Relaxed structures from a DFT study of these cases:
- dichlorobis(cyclopentadienyl)hafnium adsorbed on a full inhibitor layer of bis(dimethylamino)dimethylsilane (bound by SiMe2(NMe2)2 → SiC6H17N2* + ½ H2; 1.9 per nm²) on bare Ru(0001)
- the reaction HfCp2Cl2 → Hf(C5H5)2Cl* + Cl* (HfCp2Cl2 = dichlorobis(cyclopentadienyl)hafnium) at a full inhibitor layer of bis(dimethylamino)dimethylsilane (bound by SiMe2(NMe2)2 → SiC6H17N2* + ½ H2; 1.9 per nm²) on bare Ru(0001)
- the reaction HfCp2Cl2 → C10H9Cl2Hf* + H* (by C-H scission; HfCp2Cl2 = dichlorobis(cyclopentadienyl)hafnium) at a full inhibitor layer of bis(dimethylamino)dimethylsilane (bound by SiMe2(NMe2)2 → SiC6H17N2* + ½ H2; 1.9 per nm²) on bare Ru(0001)
- the reaction [C6H17N2Si]* + HfCp2Cl2 → Cl* + [C6H17N2Si]Hf(C5H5)2Cl* (HfCp2Cl2 = dichlorobis(cyclopentadienyl)hafnium) at a full inhibitor layer of bis(dimethylamino)dimethylsilane (bound by SiMe2(NMe2)2 → SiC6H17N2* + ½ H2; 1.9 per nm²) on bare Ru(0001)
- dichlorobis(cyclopentadienyl)hafnium adsorbed on a full inhibitor layer of bis(dimethylamino)dimethylsilane (bound by SiMe2(NMe2)2 → SiC6H17N2* + ½ H2; 1.9 per nm²), less one molecule per cell, on bare Ru(0001)
- the reaction HfCp2Cl2 → Hf(C5H5)2Cl* + Cl* (HfCp2Cl2 = dichlorobis(cyclopentadienyl)hafnium) at a full inhibitor layer of bis(dimethylamino)dimethylsilane (bound by SiMe2(NMe2)2 → SiC6H17N2* + ½ H2; 1.9 per nm²), less one molecule per cell, on bare Ru(0001)

They can include metastable forms and reference structures, such as a clean host or a free molecule. Learned potentials proposed many of the starting structures, and made any amorphous part.

A slab (C22Cl2H44HfN4Ru100Si2), relaxed in r2SCAN+rVV10 with the first 50 atoms held:
175
Lattice="13.485 0 0 -6.7425 11.6784 0 0 0 25" pbc="T T F"
Ru 0 1.557 6
Ru 2.697 1.557 6
Ru 5.394 1.557 6
Ru 8.091 1.557 6
Ru 10.788 1.557 6
Ru -1.349 3.893 6
Ru 1.348 3.893 6
Ru 4.045 3.893 6
Ru 6.742 3.893 6
Ru 9.439 3.893 6
Ru -2.697 6.229 6
Ru 0 6.229 6
Ru 2.697 6.229 6
Ru 5.394 6.229 6
Ru 8.091 6.229 6
Ru -4.046 8.564 6
Ru -1.349 8.564 6
Ru 1.348 8.564 6
Ru 4.045 8.564 6
Ru 6.742 8.564 6
Ru -5.394 10.9 6
Ru -2.697 10.9 6
Ru 0 10.9 6
Ru 2.697 10.9 6
Ru 5.394 10.9 6
Ru 1.348 0.779 8.126
Ru 4.045 0.779 8.126
Ru 6.742 0.779 8.126
Ru 9.439 0.779 8.126
Ru 12.136 0.779 8.126
Ru 0 3.114 8.126
Ru 2.697 3.114 8.126
Ru 5.394 3.114 8.126
Ru 8.091 3.114 8.126
Ru 10.788 3.114 8.126
Ru -1.349 5.45 8.126
Ru 1.348 5.45 8.126
Ru 4.045 5.45 8.126
Ru 6.742 5.45 8.126
Ru 9.439 5.45 8.126
Ru -2.697 7.786 8.126
Ru 0 7.786 8.126
Ru 2.697 7.786 8.126
Ru 5.394 7.786 8.126
Ru 8.091 7.786 8.126
Ru -4.046 10.121 8.126
Ru -1.349 10.121 8.126
Ru 1.348 10.121 8.126
Ru 4.045 10.121 8.126
Ru 6.742 10.121 8.126
Ru 8.081 1.562 10.237
Ru 10.807 1.561 10.247
Ru 9.446 3.878 10.235
Ru -2.694 6.236 10.245
Ru 2.712 6.226 10.238
Ru 5.399 6.234 10.21
Ru 8.094 6.235 10.245
Ru 1.339 8.569 10.246
Ru -5.401 10.898 10.244
Ru -2.698 10.893 10.241
Ru 0.003 10.905 10.206
Ru -0.006 1.561 10.284
Ru 2.694 1.56 10.257
Ru 5.391 1.566 10.275
Ru -1.341 3.886 10.253
Ru 1.337 3.877 10.283
Ru 4.054 3.893 10.257
Ru 6.73 3.903 10.262
Ru -0.019 6.233 10.254
Ru -4.027 8.562 10.315
Ru -1.372 8.559 10.257
Ru 4.042 8.562 10.255
Ru 6.742 8.567 10.253
Ru 2.696 10.901 10.251
Ru 5.39 10.898 10.251
Ru 1.346 0.786 12.272
Ru 4.063 0.764 12.302
Ru 6.756 0.754 12.281
Ru 9.421 0.763 12.278
Ru 2.716 3.126 12.327
Ru 8.079 3.127 12.26
Ru 10.735 3.075 12.309
Ru -1.349 5.433 12.286
Ru 4.046 5.408 12.331
Ru 9.432 5.431 12.288
Ru 1.329 5.465 12.253
Ru 6.704 5.458 12.264
Ru -0.004 7.792 12.324
Ru 2.68 7.804 12.3
Ru 5.374 7.782 12.28
Ru 8.056 7.79 12.346
Ru 4.03 10.09 12.279
Ru 6.736 10.089 12.271
Ru -4.037 10.166 12.345
Ru -1.293 10.153 12.289
Ru 1.34 10.156 12.288
Ru 12.132 0.697 12.369
Ru -0.032 3.106 12.414
Ru 5.445 3.125 12.402
Ru -2.698 7.773 12.575
C 3.254 4.594 14.141
C 9.466 6.694 14.118
H 2.976 3.48 14.215
H 9.477 5.54 14.162
C 10.186 2.561 14.327
Cl 1.338 7.131 14.257
H 9.505 1.687 14.43
H -1.847 4.733 14.476
H 2.378 5.105 14.534
C 8.206 7.316 14.534
N 12.118 0.414 14.644
H 7.271 6.758 14.556
H 4.301 7.292 14.594
H 0.733 0.54 14.661
H 5.486 1.146 14.713
H 7.569 2.502 14.677
Hf -1.776 9.558 14.691
H 4.529 10.159 14.656
H 6.833 10.574 14.706
Cl -3.659 11.177 14.707
N -0.42 3.206 14.814
N 5.62 3.235 14.815
H 9.672 3.381 14.836
H -0.203 5.304 14.89
C -2.928 7.34 14.891
H 3.356 11.454 14.948
H 7.458 4.259 14.951
H 1.391 9.525 15.017
H 3.986 1.938 15.143
C -0.962 4.552 15.105
C 6.684 11.598 15.08
Si 11.721 2.071 15.168
C 7.027 3.291 15.212
H -2.077 6.755 15.219
C 4.374 11.13 15.156
C 5.062 1.966 15.294
H 1.387 2.212 15.337
H 7.06 0.209 15.44
Si 4.566 4.548 15.423
H 5.662 8.056 15.426
C 4.875 7.297 15.527
C 8.519 8.253 15.549
C 0.759 3.027 15.689
H 1.351 3.937 15.671
C 0.561 9.715 15.68
N 5.459 5.991 15.775
C -3.617 8.229 15.828
C -0.012 10.977 15.914
H 7.798 8.862 16.081
H -1.263 4.659 16.159
H 4.5 10.979 16.237
H 6.773 11.581 16.178
H 7.154 3.108 16.291
H 4.203 7.62 16.34
H 5.28 1.82 16.36
C -0.123 8.766 16.483
H 0.097 7.712 16.551
H 0.468 2.842 16.731
H -3.194 8.679 16.711
C -1.052 10.823 16.863
C 11.513 2.002 17.041
H 3.184 3.151 17.027
C 6.211 6 17.025
H 7.04 6.712 16.958
C 3.84 4.02 17.087
H 6.64 5.021 17.238
C -1.096 9.464 17.232
H 10.568 1.5 17.265
H -1.697 11.597 17.251
H 11.449 3.002 17.477
H 3.246 4.857 17.472
H 12.303 1.462 17.569
H 4.605 3.804 17.838
H 5.583 6.289 17.882
H -1.749 9.031 17.974

A slab (C12H34N4Ru100Si2), relaxed in r2SCAN+rVV10 with the first 50 atoms held:
152
Lattice="13.485 0 0 -6.7425 11.6784 0 0 0 25" pbc="T T F"
Ru 0 1.557 6
Ru 2.697 1.557 6
Ru 5.394 1.557 6
Ru 8.091 1.557 6
Ru 10.788 1.557 6
Ru -1.349 3.893 6
Ru 1.348 3.893 6
Ru 4.045 3.893 6
Ru 6.742 3.893 6
Ru 9.439 3.893 6
Ru -2.697 6.229 6
Ru 0 6.229 6
Ru 2.697 6.229 6
Ru 5.394 6.229 6
Ru 8.091 6.229 6
Ru -4.046 8.564 6
Ru -1.349 8.564 6
Ru 1.348 8.564 6
Ru 4.045 8.564 6
Ru 6.742 8.564 6
Ru -5.394 10.9 6
Ru -2.697 10.9 6
Ru 0 10.9 6
Ru 2.697 10.9 6
Ru 5.394 10.9 6
Ru 1.348 0.779 8.126
Ru 4.045 0.779 8.126
Ru 6.742 0.779 8.126
Ru 9.439 0.779 8.126
Ru 12.136 0.779 8.126
Ru 0 3.114 8.126
Ru 2.697 3.114 8.126
Ru 5.394 3.114 8.126
Ru 8.091 3.114 8.126
Ru 10.788 3.114 8.126
Ru -1.349 5.45 8.126
Ru 1.348 5.45 8.126
Ru 4.045 5.45 8.126
Ru 6.742 5.45 8.126
Ru 9.439 5.45 8.126
Ru -2.697 7.786 8.126
Ru 0 7.786 8.126
Ru 2.697 7.786 8.126
Ru 5.394 7.786 8.126
Ru 8.091 7.786 8.126
Ru -4.046 10.121 8.126
Ru -1.349 10.121 8.126
Ru 1.348 10.121 8.126
Ru 4.045 10.121 8.126
Ru 6.742 10.121 8.126
Ru 2.691 1.556 10.248
Ru 8.087 1.556 10.238
Ru -4.043 8.566 10.249
Ru -1.348 8.569 10.24
Ru 1.347 8.563 10.248
Ru 6.747 8.569 10.247
Ru -5.395 10.904 10.241
Ru 2.695 10.899 10.245
Ru 5.394 10.905 10.248
Ru -0.011 1.562 10.274
Ru 5.394 1.56 10.251
Ru 10.801 1.559 10.252
Ru -1.341 3.884 10.255
Ru 1.343 3.887 10.257
Ru 4.056 3.891 10.26
Ru 6.73 3.901 10.275
Ru 9.446 3.893 10.252
Ru -2.697 6.229 10.255
Ru -0.004 6.231 10.255
Ru 2.702 6.225 10.255
Ru 5.401 6.221 10.251
Ru 8.089 6.228 10.259
Ru 4.041 8.567 10.255
Ru -2.694 10.902 10.252
Ru -0.004 10.898 10.251
Ru 6.755 0.734 12.285
Ru 1.387 0.764 12.287
Ru 4.031 0.752 12.295
Ru 9.4 0.756 12.266
Ru 2.685 3.084 12.275
Ru 8.103 3.115 12.27
Ru 10.744 3.122 12.344
Ru -1.362 5.487 12.291
Ru 1.34 5.483 12.279
Ru 4.014 5.46 12.336
Ru 9.449 5.479 12.288
Ru -2.69 7.792 12.304
Ru -0.001 7.792 12.3
Ru 2.663 7.804 12.296
Ru 5.386 7.822 12.278
Ru 8.137 7.824 12.283
Ru -4.047 10.128 12.303
Ru -1.35 10.117 12.303
Ru 1.344 10.12 12.306
Ru 4.023 10.089 12.286
Ru 6.762 10.103 12.284
Ru 12.124 0.732 12.383
Ru 0.016 3.127 12.409
Ru 5.396 3.083 12.378
Ru 6.767 5.49 12.385
C 10.436 3.076 14.473
C 3.782 5.473 14.476
H 5.44 7.503 14.47
N 12.036 0.573 14.648
H 7.622 2.853 14.593
N 5.518 3.028 14.644
N -0.133 3.245 14.723
H -1.258 5.065 14.665
N 6.689 5.768 14.664
H 7.189 7.822 14.68
H 4.068 10.525 14.702
H 0.636 0.171 14.826
H 9.907 0.365 14.763
H 4.5 1.189 14.822
H 6.753 1.332 14.813
H 9.548 2.514 14.778
H 2.896 4.905 14.768
H 0.492 5.263 14.828
H 6.335 10.438 14.825
H 3.467 2.617 14.895
H 10.331 4.088 14.876
H 8.74 6.153 14.931
H 3.621 6.487 14.859
H 1.471 1.888 14.981
C 6.358 7.175 14.985
C 6.767 2.394 15.092
C -0.36 4.651 15.14
C 4.074 11.546 15.112
C 4.423 2.213 15.21
Si 11.907 2.287 15.18
H 8.28 4.476 15.232
Si 5.298 4.744 15.166
C 6.425 11.472 15.188
H 1.838 3.574 15.322
C 1.083 2.799 15.428
C 7.966 5.504 15.36
H 6.192 7.313 16.064
H 6.897 2.469 16.181
H -0.469 4.735 16.23
H 4.056 11.473 16.209
H 4.477 2.178 16.307
H 6.413 11.457 16.286
H 7.877 5.723 16.432
H 0.904 2.65 16.501
C 11.848 2.232 17.067
C 5.327 4.71 17.052
H 10.864 1.872 17.377
H 4.411 4.251 17.429
H 5.345 5.73 17.444
H -0.89 1.593 17.543
H -1.528 3.234 17.487
H 6.173 4.177 17.492
